Relaxed point defects in Sr2Mo3O8 (R3m)

Each is one defect in a periodic cell, named by the atoms that it adds and removes. Nearby atoms may have rearranged, and its site needn't be the most stable one. Unless it was free, the lattice is the bulk crystal's, which may come from another functional.

Sr in place of one Mo atom (Mo17O48Sr13, charge -2), loosely relaxed in r2SCAN:
78
Lattice="-2.9271 -8.4499 5.8403 -8.7814 1.69 5.8403 -8.7814 -1.69 -5.8403" pbc="T T T"
Sr -8.815 -1.614 -3.248
O -10.575 -5.73 -1.372
O -8.805 -3.225 -1.285
O -13.212 -1.054 -1.236
O -10.17 -0.873 -1.213
O -7.437 -0.876 -1.23
O -4.236 -0.902 -1.235
O -5.865 -3.355 -1.015
O -11.768 -3.34 -1.027
Sr -10.08 -7.699 -0.181
Mo -11.917 -5.223 -0.11
Mo -13.159 -7.368 -0.037
Mo -13.359 -2.531 0.023
Mo -10.115 -2.458 0.011
Mo -7.511 -2.441 -0.006
Mo -4.238 -2.409 0.027
Mo -8.792 -0.188 0.032
Mo -15.94 -2.457 0.051
Mo -14.479 -0.289 0.112
Mo -2.94 -0.144 0.065
O -10.395 -4.185 1.014
O -7.271 -4.18 1.019
O -5.894 -1.772 1.047
O -13.355 -9.177 1.098
O -14.774 -6.817 1.054
O -16.245 -4.183 1.078
O -13.094 -4.179 1.146
O -4.561 -4.1 1.067
O -17.573 -1.808 1.125
O -11.703 -1.835 1.077
O -9.894 -9.551 1.282
O -8.368 -6.945 1.262
O -11.852 -6.795 1.288
O -14.598 -1.852 1.528
O -8.804 -1.724 1.484
O -2.959 -1.662 1.517
Sr -14.673 -5.058 2.649
Sr -8.863 -5.112 2.574
Sr -3.078 -4.978 2.626
Sr -5.869 0.006 2.65
Sr -11.556 -0.06 2.662
Sr -11.698 -3.363 3.001
Sr -6.058 -3.33 2.96
Sr -8.682 -8.511 3.057
Sr -14.723 -8.402 3.062
Sr -17.58 -3.385 3.07
O -3.325 -6.572 4.514
O -4.524 -4.117 4.487
O -14.423 -6.628 4.602
O -8.837 -6.647 4.595
O -10.203 -4.283 4.62
O -7.525 -4.275 4.576
O -13.24 -4.224 4.583
O -5.929 -1.591 4.594
O -15.991 -4.374 4.661
O -11.701 -1.574 4.651
O -10.329 0.81 4.663
O -7.166 0.837 4.692
O -17.039 -7.056 4.764
O -11.659 -6.764 4.845
O -5.99 -6.732 4.861
O -8.82 -1.653 4.86
Mo -14.608 -3.562 5.845
Mo -15.75 -5.918 5.935
Mo -13.214 -5.759 5.865
Mo -10.091 -5.825 5.876
Mo -7.551 -5.807 5.86
Mo -8.842 -3.555 5.867
Mo -10.421 -0.725 5.911
O -7.278 -7.552 6.932
O -10.347 -7.543 6.944
O -15.99 -7.664 6.976
O -13.002 -7.513 6.957
O -11.653 -5.15 6.97
O -10.177 -2.463 6.951
O -14.455 -5.013 7.337
O -8.821 -5.041 7.334
Sr -11.687 -6.703 8.927

Sr in place of one Mo atom (Mo17O48Sr13, charge -1, atomic moments summing to 0.9 μB), loosely relaxed in r2SCAN:
78
Lattice="-2.9271 -8.4499 5.8403 -8.7814 1.69 5.8403 -8.7814 -1.69 -5.8403" pbc="T T T"
Sr -8.82 -1.618 -3.249
O -10.593 -5.732 -1.357
O -8.81 -3.224 -1.279
O -13.217 -1.059 -1.237
O -10.17 -0.868 -1.209
O -7.437 -0.875 -1.232
O -4.237 -0.906 -1.228
O -5.865 -3.357 -1.011
O -11.76 -3.334 -1.027
Sr -10.058 -7.718 -0.189
Mo -13.201 -7.399 -0.063
Mo -11.886 -5.176 -0.122
Mo -13.36 -2.519 0.027
Mo -10.108 -2.44 0.013
Mo -7.509 -2.437 -0.007
Mo -4.239 -2.414 0.03
Mo -8.789 -0.185 0.033
Mo -15.937 -2.46 0.052
Mo -14.477 -0.285 0.113
Mo -2.944 -0.158 0.063
O -14.754 -6.821 1.049
O -10.401 -4.189 1.006
O -7.272 -4.177 1.018
O -5.893 -1.772 1.044
O -13.353 -9.159 1.083
O -16.242 -4.185 1.083
O -13.098 -4.201 1.126
O -4.568 -4.098 1.074
O -17.57 -1.812 1.124
O -11.709 -1.843 1.082
O -11.852 -6.765 1.203
O -9.901 -9.55 1.277
O -8.372 -6.947 1.262
O -14.595 -1.847 1.529
O -8.799 -1.717 1.485
O -2.956 -1.663 1.52
Sr -8.857 -5.111 2.573
Sr -3.082 -4.977 2.604
Sr -5.871 0.001 2.649
Sr -14.678 -5.057 2.659
Sr -11.556 -0.061 2.661
Sr -11.701 -3.365 3.009
Sr -6.065 -3.327 2.961
Sr -8.68 -8.519 3.055
Sr -14.728 -8.402 3.076
Sr -17.572 -3.377 3.067
O -3.338 -6.552 4.529
O -4.524 -4.125 4.507
O -8.84 -6.65 4.603
O -14.421 -6.627 4.605
O -10.198 -4.279 4.627
O -7.512 -4.283 4.598
O -13.244 -4.222 4.589
O -5.92 -1.6 4.607
O -15.995 -4.373 4.666
O -11.697 -1.576 4.656
O -10.326 0.811 4.667
O -7.166 0.831 4.694
O -17.028 -7.061 4.756
O -11.661 -6.758 4.844
O -5.995 -6.738 4.854
O -8.813 -1.659 4.868
Mo -14.612 -3.563 5.849
Mo -15.745 -5.917 5.938
Mo -13.221 -5.756 5.868
Mo -10.097 -5.825 5.877
Mo -7.568 -5.822 5.86
Mo -8.836 -3.553 5.872
Mo -10.419 -0.726 5.913
O -10.346 -7.54 6.941
O -7.272 -7.537 6.935
O -15.991 -7.665 6.971
O -13 -7.51 6.954
O -11.653 -5.154 6.975
O -10.172 -2.463 6.956
O -14.457 -5.014 7.346
O -8.826 -5.047 7.335
Sr -11.686 -6.716 8.921

Mo in place of one O atom (Mo19O47Sr12, charge +2), loosely relaxed in r2SCAN:
78
Lattice="-2.9271 -8.4499 5.8403 -8.7814 1.69 5.8403 -8.7814 -1.69 -5.8403" pbc="T T T"
Sr -8.786 -1.631 -3.228
O -8.821 -3.214 -1.275
O -7.415 -0.873 -1.267
O -4.235 -0.95 -1.17
O -13.211 -0.775 -1.246
O -10.364 -5.879 -1.142
O -10.242 -0.805 -1.11
O -5.81 -3.396 -0.996
O -11.718 -3.297 -0.93
Mo -13.068 -7.436 0.016
Mo -10.055 -2.467 0.024
Mo -7.444 -2.464 0.004
Mo -15.964 -2.446 -0.002
Mo -13.409 -2.396 0.035
Mo -14.762 -0.161 0.028
Mo -8.696 -0.19 0.022
Mo -2.914 -0.184 0.024
Mo -10.458 -7.412 0.095
Mo -11.781 -5.19 0.051
Mo -4.202 -2.434 0.065
O -13.25 -9.188 1.021
O -14.705 -6.865 1.026
O -16.226 -4.166 1.013
O -7.273 -4.156 1.031
O -10.093 -9.232 1.145
O -4.562 -4.197 1.088
O -13.162 -4.083 1.088
O -17.547 -1.801 1.127
O -5.866 -1.806 1.058
O -11.76 -1.58 1.118
O -8.835 -6.961 1.161
O -10.439 -4.02 1.174
O -11.815 -6.669 1.517
O -8.637 -1.762 1.473
O -14.739 -1.681 1.464
O -2.958 -1.618 1.558
Sr -14.739 -5.105 2.601
Sr -8.864 -5.109 2.605
Sr -2.946 -4.981 2.636
Sr -5.858 0.046 2.593
Sr -14.609 -8.502 2.854
Sr -10.251 -0.866 2.939
Sr -5.944 -3.368 3.029
Sr -8.542 -8.568 3.052
Sr -17.524 -3.382 3.072
Sr -11.956 -3.364 3.077
O -14.711 -6.732 4.475
O -7.26 0.786 4.542
O -8.885 -6.677 4.614
O -13.344 -4.356 4.573
O -10.23 -4.256 4.597
O -7.502 -4.299 4.574
O -4.319 -4.203 4.607
O -5.837 -1.513 4.562
O -2.926 -6.539 4.659
O -15.992 -4.227 4.699
O -10.29 0.77 4.703
O -5.873 -6.741 4.826
O -8.839 -1.679 4.828
O -11.667 -1.624 4.751
O -11.788 -6.785 4.906
O -17.662 -6.722 4.876
Mo -7.555 -5.833 5.818
Mo -14.624 -3.571 5.842
Mo -16.073 -6.011 5.894
Mo -13.43 -5.846 5.881
Mo -10.169 -5.786 5.853
Mo -8.842 -3.579 5.85
Mo -14.921 -8.125 5.973
Mo -10.408 -0.733 6.003
O -7.239 -7.537 6.87
O -11.79 -5.153 6.91
O -10.468 -7.53 6.992
O -10.119 -2.471 6.997
O -13.22 -7.637 7.062
O -8.834 -5.073 7.294
O -14.805 -5.028 7.277
Sr -11.792 -6.545 8.921

Mo in place of one O atom (Mo19O47Sr12, charge +4, atomic moments summing to 1.8 μB), loosely relaxed in r2SCAN:
78
Lattice="-2.9271 -8.4499 5.8403 -8.7814 1.69 5.8403 -8.7814 -1.69 -5.8403" pbc="T T T"
Sr -8.777 -1.632 -3.246
O -8.831 -3.209 -1.286
O -7.431 -0.86 -1.276
O -4.225 -0.959 -1.18
O -13.205 -0.789 -1.231
O -10.344 -5.856 -1.118
O -10.28 -0.803 -1.092
O -5.82 -3.418 -1.006
O -11.736 -3.304 -0.921
Mo -13.062 -7.442 0.019
Mo -15.977 -2.462 -0.002
Mo -10.049 -2.483 0.012
Mo -7.443 -2.453 -0.014
Mo -13.437 -2.43 0.034
Mo -8.697 -0.178 0.012
Mo -2.908 -0.189 0.016
Mo -14.778 -0.119 0.002
Mo -10.471 -7.395 0.088
Mo -11.773 -5.188 0.058
Mo -4.194 -2.434 0.054
O -13.241 -9.19 1.007
O -14.698 -6.879 1.016
O -16.206 -4.161 0.995
O -7.288 -4.183 1.001
O -5.873 -1.825 1.043
O -10.049 -9.209 1.147
O -4.564 -4.204 1.075
O -13.178 -4.066 1.092
O -17.535 -1.796 1.108
O -11.77 -1.56 1.112
O -8.765 -6.958 1.16
O -10.454 -3.997 1.188
O -8.633 -1.761 1.45
O -14.76 -1.653 1.444
O -11.811 -6.672 1.519
O -2.957 -1.621 1.548
Sr -14.737 -5.149 2.593
Sr -8.887 -5.095 2.621
Sr -2.937 -4.946 2.647
Sr -5.864 0.034 2.571
Sr -14.604 -8.512 2.838
Sr -10.218 -0.873 2.945
Sr -5.95 -3.386 3.028
Sr -8.552 -8.556 3.092
Sr -17.512 -3.372 3.057
Sr -11.974 -3.357 3.092
O -14.653 -6.78 4.575
O -8.893 -6.68 4.618
O -13.366 -4.366 4.592
O -16 -4.322 4.65
O -10.247 -4.262 4.623
O -7.511 -4.305 4.574
O -4.312 -4.193 4.623
O -5.849 -1.522 4.559
O -7.258 0.785 4.553
O -2.907 -6.523 4.655
O -11.656 -1.629 4.75
O -10.285 0.761 4.701
O -5.862 -6.742 4.824
O -8.827 -1.687 4.832
O -11.787 -6.756 4.92
O -17.651 -6.701 4.881
Mo -7.551 -5.838 5.819
Mo -16.063 -5.892 5.884
Mo -13.394 -5.779 5.914
Mo -10.148 -5.795 5.858
Mo -8.845 -3.592 5.856
Mo -14.637 -3.528 5.859
Mo -14.931 -8.233 5.98
Mo -10.408 -0.741 6
O -7.234 -7.544 6.859
O -11.829 -5.145 6.932
O -13.274 -7.637 6.997
O -10.506 -7.525 7.009
O -10.103 -2.472 6.998
O -8.819 -5.083 7.3
O -14.795 -5.026 7.298
Sr -11.815 -6.536 8.942

Mo in place of one O atom (Mo19O47Sr12, charge +6), loosely relaxed in r2SCAN:
78
Lattice="-2.9271 -8.4499 5.8403 -8.7814 1.69 5.8403 -8.7814 -1.69 -5.8403" pbc="T T T"
Sr -8.806 -1.659 -3.249
O -8.856 -3.196 -1.251
O -7.474 -0.83 -1.264
O -4.18 -0.958 -1.195
O -13.203 -0.819 -1.228
O -10.347 -5.825 -1.085
O -10.309 -0.795 -1.077
O -5.865 -3.396 -1.034
O -11.742 -3.292 -0.898
Mo -13.066 -7.431 0.02
Mo -15.99 -2.491 -0.007
Mo -10.078 -2.467 0.032
Mo -7.476 -2.389 -0.006
Mo -14.794 -0.177 0.032
Mo -8.738 -0.158 0.025
Mo -2.885 -0.185 0.025
Mo -10.491 -7.369 0.11
Mo -11.781 -5.161 0.076
Mo -13.452 -2.446 0.052
Mo -4.174 -2.4 0.052
O -13.242 -9.175 1.013
O -14.693 -6.88 1.019
O -16.196 -4.183 0.993
O -7.287 -4.148 0.992
O -5.873 -1.82 1.031
O -10.098 -9.25 1.111
O -4.586 -4.255 1.061
O -13.175 -4.053 1.125
O -17.536 -1.837 1.128
O -11.805 -1.521 1.146
O -8.78 -7.027 1.172
O -10.448 -3.97 1.204
O -11.822 -6.662 1.531
O -14.795 -1.689 1.462
O -8.661 -1.715 1.46
O -2.959 -1.626 1.556
Sr -14.727 -5.159 2.593
Sr -8.878 -5.126 2.599
Sr -5.87 0.042 2.569
Sr -2.93 -4.833 2.7
Sr -14.609 -8.499 2.845
Sr -5.956 -3.361 3.034
Sr -10.236 -0.818 2.957
Sr -8.578 -8.636 3.076
Sr -17.465 -3.378 3.097
Sr -11.931 -3.353 3.097
O -13.363 -4.401 4.534
O -8.844 -6.704 4.594
O -10.221 -4.289 4.649
O -7.492 -4.31 4.563
O -5.84 -1.534 4.568
O -7.287 0.749 4.57
O -14.642 -6.774 4.695
O -2.91 -6.468 4.65
O -15.939 -4.328 4.71
O -4.325 -4.157 4.654
O -10.246 0.751 4.741
O -17.698 -6.731 4.79
O -5.833 -6.746 4.808
O -8.83 -1.713 4.836
O -11.647 -1.633 4.772
O -11.788 -6.702 4.904
Mo -16.238 -6.163 5.815
Mo -7.495 -5.851 5.802
Mo -10.038 -5.833 5.837
Mo -14.684 -3.393 5.786
Mo -13.153 -5.683 5.911
Mo -8.818 -3.601 5.856
Mo -14.992 -8.255 5.988
Mo -10.391 -0.765 6.018
O -7.217 -7.551 6.846
O -13.336 -7.534 6.94
O -14.797 -5.116 6.904
O -10.539 -7.489 7.015
O -11.815 -5.095 6.971
O -10.078 -2.503 7.011
O -8.755 -5.123 7.286
Sr -11.777 -6.519 9.019

Mo in place of one O atom (Mo19O47Sr12, charge -2), loosely relaxed in r2SCAN:
78
Lattice="-2.9271 -8.4499 5.8403 -8.7814 1.69 5.8403 -8.7814 -1.69 -5.8403" pbc="T T T"
Sr -8.783 -1.69 -3.238
O -10.196 -0.856 -1.39
O -8.811 -3.245 -1.263
O -13.154 -0.85 -1.335
O -10.379 -5.94 -1.213
O -7.447 -0.924 -1.249
O -4.377 -0.901 -1.157
O -5.846 -3.403 -0.959
O -11.724 -3.323 -0.92
Mo -13.015 -7.47 -0.015
Mo -7.513 -2.46 0.03
Mo -15.909 -2.387 0.037
Mo -10.094 -2.396 0.034
Mo -8.824 -0.202 0.047
Mo -2.96 -0.187 0.037
Mo -10.429 -7.499 0.074
Mo -11.734 -5.221 0.057
Mo -4.266 -2.466 0.09
Mo -13.351 -2.381 0.07
Mo -14.564 -0.117 0.065
O -13.277 -9.236 1.017
O -14.669 -6.83 1.007
O -10.141 -9.205 1.099
O -8.798 -6.904 1.117
O -16.222 -4.15 1.081
O -7.237 -4.175 1.101
O -4.525 -4.163 1.128
O -13.091 -4.129 1.131
O -10.382 -4.148 1.125
O -17.585 -1.802 1.094
O -5.881 -1.807 1.107
O -11.7 -1.704 1.214
O -11.766 -6.75 1.506
O -8.787 -1.703 1.493
O -2.945 -1.66 1.534
O -14.644 -1.635 1.528
Sr -14.658 -5.054 2.629
Sr -8.814 -5.054 2.607
Sr -2.943 -5.06 2.633
Sr -5.851 0.02 2.638
Sr -14.635 -8.42 2.789
Sr -11.849 0.044 2.853
Sr -5.892 -3.35 3.046
Sr -8.863 -8.417 3.088
Sr -17.569 -3.387 3.08
Sr -11.747 -3.377 3.08
O -14.649 -6.708 4.461
O -8.84 -6.609 4.601
O -2.939 -6.604 4.582
O -16.007 -4.324 4.586
O -13.28 -4.341 4.633
O -10.178 -4.266 4.643
O -7.466 -4.256 4.584
O -4.296 -4.23 4.596
O -5.826 -1.523 4.611
O -10.383 0.782 4.63
O -7.187 0.799 4.588
O -11.736 -1.578 4.664
O -5.888 -6.756 4.822
O -17.576 -6.758 4.897
O -11.735 -6.78 4.924
O -8.798 -1.668 4.874
Mo -14.577 -8.384 5.756
Mo -7.523 -5.793 5.833
Mo -15.979 -5.916 5.905
Mo -13.392 -5.901 5.914
Mo -10.123 -5.813 5.916
Mo -14.67 -3.649 5.877
Mo -8.793 -3.546 5.879
Mo -10.42 -0.74 5.913
O -10.337 -7.533 6.945
O -7.259 -7.532 6.882
O -11.717 -5.197 6.973
O -10.156 -2.463 6.953
O -13.133 -7.621 7.151
O -8.771 -5.055 7.34
O -14.69 -5.135 7.363
Sr -11.701 -6.767 8.924

Mo in place of one O atom (Mo19O47Sr12, charge +3, atomic moments summing to 0.9 μB), loosely relaxed in r2SCAN:
78
Lattice="-2.9271 -8.4499 5.8403 -8.7814 1.69 5.8403 -8.7814 -1.69 -5.8403" pbc="T T T"
Sr -8.79 -1.637 -3.236
O -8.831 -3.21 -1.277
O -7.425 -0.864 -1.277
O -4.24 -0.951 -1.169
O -13.217 -0.768 -1.2
O -10.352 -5.868 -1.137
O -10.276 -0.795 -1.1
O -5.829 -3.405 -0.999
O -11.73 -3.3 -0.928
Mo -13.057 -7.442 0.02
Mo -15.982 -2.458 -0.008
Mo -10.062 -2.471 0.016
Mo -7.449 -2.456 -0.005
Mo -13.428 -2.43 0.04
Mo -14.808 -0.173 0.026
Mo -8.693 -0.178 0.007
Mo -2.914 -0.19 0.022
Mo -10.444 -7.4 0.09
Mo -11.771 -5.192 0.052
Mo -4.206 -2.437 0.059
O -13.249 -9.19 1.021
O -14.696 -6.871 1.026
O -16.221 -4.171 1.006
O -7.287 -4.162 1.022
O -8.803 -6.956 1.147
O -4.567 -4.198 1.083
O -13.163 -4.08 1.098
O -17.55 -1.802 1.112
O -5.876 -1.813 1.052
O -11.772 -1.565 1.103
O -10.066 -9.231 1.162
O -10.442 -4.009 1.177
O -11.796 -6.671 1.516
O -8.646 -1.75 1.457
O -14.758 -1.694 1.458
O -2.965 -1.627 1.554
Sr -14.736 -5.117 2.597
Sr -8.873 -5.111 2.609
Sr -2.942 -4.958 2.643
Sr -5.863 0.039 2.582
Sr -14.62 -8.503 2.841
Sr -10.241 -0.862 2.94
Sr -5.945 -3.379 3.029
Sr -8.543 -8.557 3.065
Sr -17.511 -3.379 3.064
Sr -11.954 -3.365 3.083
O -14.64 -6.741 4.523
O -7.267 0.785 4.533
O -8.882 -6.679 4.618
O -13.347 -4.335 4.591
O -10.235 -4.262 4.61
O -7.505 -4.302 4.572
O -4.315 -4.203 4.618
O -5.841 -1.522 4.56
O -2.906 -6.534 4.663
O -15.99 -4.286 4.674
O -11.67 -1.624 4.743
O -10.293 0.766 4.699
O -5.864 -6.744 4.83
O -8.847 -1.686 4.822
O -11.777 -6.759 4.908
O -17.638 -6.733 4.884
Mo -7.546 -5.833 5.819
Mo -16.049 -5.979 5.885
Mo -13.396 -5.781 5.897
Mo -10.149 -5.791 5.855
Mo -14.645 -3.551 5.858
Mo -8.841 -3.586 5.854
Mo -14.912 -8.164 5.97
Mo -10.418 -0.739 6
O -7.238 -7.54 6.868
O -11.802 -5.141 6.925
O -13.244 -7.629 7.003
O -10.489 -7.525 7.002
O -10.113 -2.473 6.995
O -8.819 -5.077 7.3
O -14.798 -5.03 7.292
Sr -11.811 -6.531 8.933

Mo in place of one O atom (Mo19O47Sr12, charge +1, atomic moments summing to 0.9 μB), loosely relaxed in r2SCAN:
78
Lattice="-2.9271 -8.4499 5.8403 -8.7814 1.69 5.8403 -8.7814 -1.69 -5.8403" pbc="T T T"
Sr -8.782 -1.632 -3.23
O -8.819 -3.217 -1.279
O -7.414 -0.876 -1.267
O -13.192 -0.794 -1.268
O -4.26 -0.946 -1.153
O -10.367 -5.894 -1.145
O -10.237 -0.812 -1.126
O -5.828 -3.382 -0.988
O -11.713 -3.312 -0.936
Mo -13.062 -7.442 0.016
Mo -10.058 -2.468 0.022
Mo -7.446 -2.467 0.004
Mo -15.957 -2.422 -0.006
Mo -13.407 -2.401 0.032
Mo -8.703 -0.195 0.022
Mo -2.925 -0.189 0.027
Mo -14.7 -0.141 0.041
Mo -10.459 -7.435 0.105
Mo -11.778 -5.203 0.052
Mo -4.214 -2.452 0.075
O -13.258 -9.193 1.024
O -14.706 -6.861 1.02
O -16.232 -4.16 1.009
O -7.281 -4.16 1.036
O -10.121 -9.206 1.14
O -4.556 -4.17 1.112
O -13.158 -4.093 1.09
O -17.554 -1.796 1.123
O -5.877 -1.799 1.067
O -11.751 -1.599 1.113
O -8.828 -6.923 1.159
O -10.439 -4.03 1.171
O -11.819 -6.683 1.523
O -8.647 -1.765 1.475
O -14.723 -1.673 1.468
O -2.96 -1.627 1.56
Sr -14.742 -5.098 2.601
Sr -8.867 -5.096 2.615
Sr -2.954 -4.989 2.632
Sr -5.857 0.05 2.606
Sr -14.603 -8.476 2.854
Sr -10.265 -0.867 2.934
Sr -8.545 -8.566 3.039
Sr -5.939 -3.368 3.023
Sr -17.546 -3.382 3.064
Sr -11.966 -3.375 3.085
O -14.717 -6.717 4.486
O -7.253 0.797 4.542
O -8.88 -6.675 4.609
O -2.93 -6.543 4.648
O -13.344 -4.369 4.574
O -16.007 -4.264 4.614
O -10.226 -4.254 4.596
O -7.498 -4.296 4.571
O -4.32 -4.208 4.606
O -5.844 -1.514 4.561
O -11.68 -1.619 4.741
O -10.308 0.775 4.695
O -5.879 -6.745 4.829
O -8.844 -1.671 4.822
O -11.772 -6.794 4.906
O -17.648 -6.721 4.905
Mo -7.555 -5.831 5.819
Mo -16.047 -5.908 5.899
Mo -13.43 -5.855 5.894
Mo -10.166 -5.786 5.856
Mo -14.648 -3.599 5.853
Mo -8.836 -3.573 5.85
Mo -14.938 -8.139 5.957
Mo -10.416 -0.73 5.997
O -7.241 -7.53 6.882
O -11.764 -5.158 6.92
O -10.457 -7.536 6.988
O -10.13 -2.473 6.985
O -13.214 -7.648 7.057
O -8.828 -5.066 7.298
O -14.753 -5.048 7.321
Sr -11.783 -6.559 8.922

Mo in place of one O atom (Mo19O47Sr12, charge +5, atomic moments summing to 0.9 μB), loosely relaxed in r2SCAN:
78
Lattice="-2.9271 -8.4499 5.8403 -8.7814 1.69 5.8403 -8.7814 -1.69 -5.8403" pbc="T T T"
Sr -8.78 -1.645 -3.257
O -8.84 -3.2 -1.26
O -13.195 -0.834 -1.266
O -7.457 -0.834 -1.275
O -4.182 -0.965 -1.216
O -10.36 -5.829 -1.111
O -10.291 -0.817 -1.08
O -5.84 -3.401 -1.025
O -11.745 -3.293 -0.897
Mo -13.059 -7.438 0.009
Mo -15.977 -2.48 0.002
Mo -10.059 -2.48 0.032
Mo -13.445 -2.428 0.049
Mo -7.468 -2.39 -0.001
Mo -8.721 -0.166 0.021
Mo -2.894 -0.176 0.011
Mo -14.711 -0.095 0.034
Mo -10.473 -7.374 0.097
Mo -11.787 -5.176 0.065
Mo -4.171 -2.392 0.051
O -13.234 -9.187 0.995
O -14.691 -6.892 1.017
O -16.188 -4.159 0.989
O -7.291 -4.128 1.004
O -5.863 -1.807 1.033
O -10.092 -9.224 1.102
O -4.584 -4.234 1.069
O -13.194 -4.061 1.107
O -17.536 -1.828 1.138
O -8.805 -6.998 1.162
O -10.455 -3.984 1.203
O -11.793 -1.554 1.176
O -14.803 -1.633 1.45
O -11.817 -6.671 1.52
O -8.649 -1.728 1.467
O -2.958 -1.6 1.549
Sr -14.748 -5.186 2.598
Sr -8.882 -5.119 2.603
Sr -5.875 0.054 2.582
Sr -2.934 -4.91 2.663
Sr -14.593 -8.541 2.836
Sr -5.953 -3.357 3.04
Sr -10.235 -0.84 2.954
Sr -8.58 -8.595 3.077
Sr -17.477 -3.389 3.103
Sr -11.962 -3.357 3.096
O -13.394 -4.395 4.549
O -14.633 -6.835 4.619
O -8.867 -6.69 4.607
O -2.899 -6.492 4.642
O -10.234 -4.273 4.636
O -7.505 -4.303 4.572
O -4.322 -4.177 4.629
O -5.851 -1.516 4.562
O -7.282 0.773 4.614
O -10.253 0.753 4.726
O -17.64 -6.698 4.822
O -5.848 -6.742 4.803
O -15.959 -4.313 4.753
O -8.82 -1.693 4.838
O -11.641 -1.638 4.781
O -11.759 -6.734 4.907
Mo -10.091 -5.816 5.847
Mo -7.518 -5.845 5.809
Mo -14.68 -3.401 5.817
Mo -16.134 -6.124 5.9
Mo -13.277 -5.761 5.867
Mo -8.839 -3.593 5.854
Mo -14.99 -8.291 5.981
Mo -10.39 -0.747 6.019
O -7.231 -7.552 6.841
O -13.311 -7.592 6.944
O -11.839 -5.141 6.925
O -10.524 -7.506 7.013
O -10.08 -2.485 7.018
O -14.836 -5.045 7.061
O -8.786 -5.097 7.292
Sr -11.792 -6.529 8.98

Mo in place of one O atom (Mo19O47Sr12, charge -1, atomic moments summing to 0.9 μB), loosely relaxed in r2SCAN:
78
Lattice="-2.9271 -8.4499 5.8403 -8.7814 1.69 5.8403 -8.7814 -1.69 -5.8403" pbc="T T T"
Sr -8.788 -1.687 -3.233
O -10.22 -0.85 -1.375
O -8.816 -3.239 -1.253
O -13.179 -0.834 -1.336
O -10.359 -5.944 -1.198
O -7.463 -0.906 -1.241
O -4.358 -0.908 -1.16
O -5.851 -3.395 -0.959
O -11.72 -3.32 -0.927
Mo -13.017 -7.477 -0.017
Mo -15.914 -2.402 0.031
Mo -10.099 -2.39 0.039
Mo -7.52 -2.446 0.036
Mo -2.95 -0.187 0.039
Mo -14.606 -0.136 0.048
Mo -10.419 -7.496 0.066
Mo -11.728 -5.217 0.052
Mo -4.262 -2.463 0.093
Mo -13.343 -2.375 0.062
Mo -8.842 -0.202 0.052
O -13.27 -9.233 1.018
O -14.665 -6.838 1
O -10.113 -9.216 1.118
O -8.771 -6.917 1.131
O -7.24 -4.172 1.089
O -4.524 -4.167 1.127
O -16.215 -4.149 1.076
O -13.09 -4.127 1.113
O -10.378 -4.146 1.115
O -17.572 -1.797 1.087
O -5.883 -1.811 1.104
O -11.706 -1.717 1.226
O -11.759 -6.748 1.497
O -8.797 -1.697 1.503
O -2.94 -1.663 1.535
O -14.644 -1.637 1.515
Sr -14.649 -5.063 2.612
Sr -8.815 -5.051 2.609
Sr -2.935 -5.061 2.636
Sr -5.855 0.013 2.622
Sr -14.644 -8.423 2.786
Sr -11.82 0.024 2.863
Sr -8.843 -8.429 3.11
Sr -17.559 -3.375 3.073
Sr -11.75 -3.388 3.081
Sr -5.89 -3.354 3.052
O -14.662 -6.727 4.479
O -8.849 -6.613 4.605
O -2.921 -6.614 4.602
O -15.991 -4.324 4.576
O -13.292 -4.339 4.63
O -10.182 -4.266 4.649
O -7.468 -4.261 4.585
O -4.287 -4.237 4.599
O -5.819 -1.529 4.61
O -10.372 0.778 4.635
O -7.178 0.801 4.578
O -11.731 -1.584 4.676
O -5.88 -6.76 4.818
O -11.759 -6.775 4.926
O -17.573 -6.747 4.899
O -8.795 -1.671 4.872
Mo -14.615 -8.409 5.789
Mo -7.523 -5.798 5.828
Mo -15.967 -5.866 5.889
Mo -13.409 -5.883 5.915
Mo -10.132 -5.814 5.911
Mo -14.665 -3.62 5.882
Mo -8.794 -3.548 5.878
Mo -10.413 -0.744 5.917
O -10.355 -7.537 6.939
O -7.257 -7.536 6.873
O -11.735 -5.195 6.968
O -10.148 -2.461 6.96
O -13.145 -7.605 7.13
O -8.777 -5.061 7.333
O -14.695 -5.11 7.363
Sr -11.704 -6.765 8.914
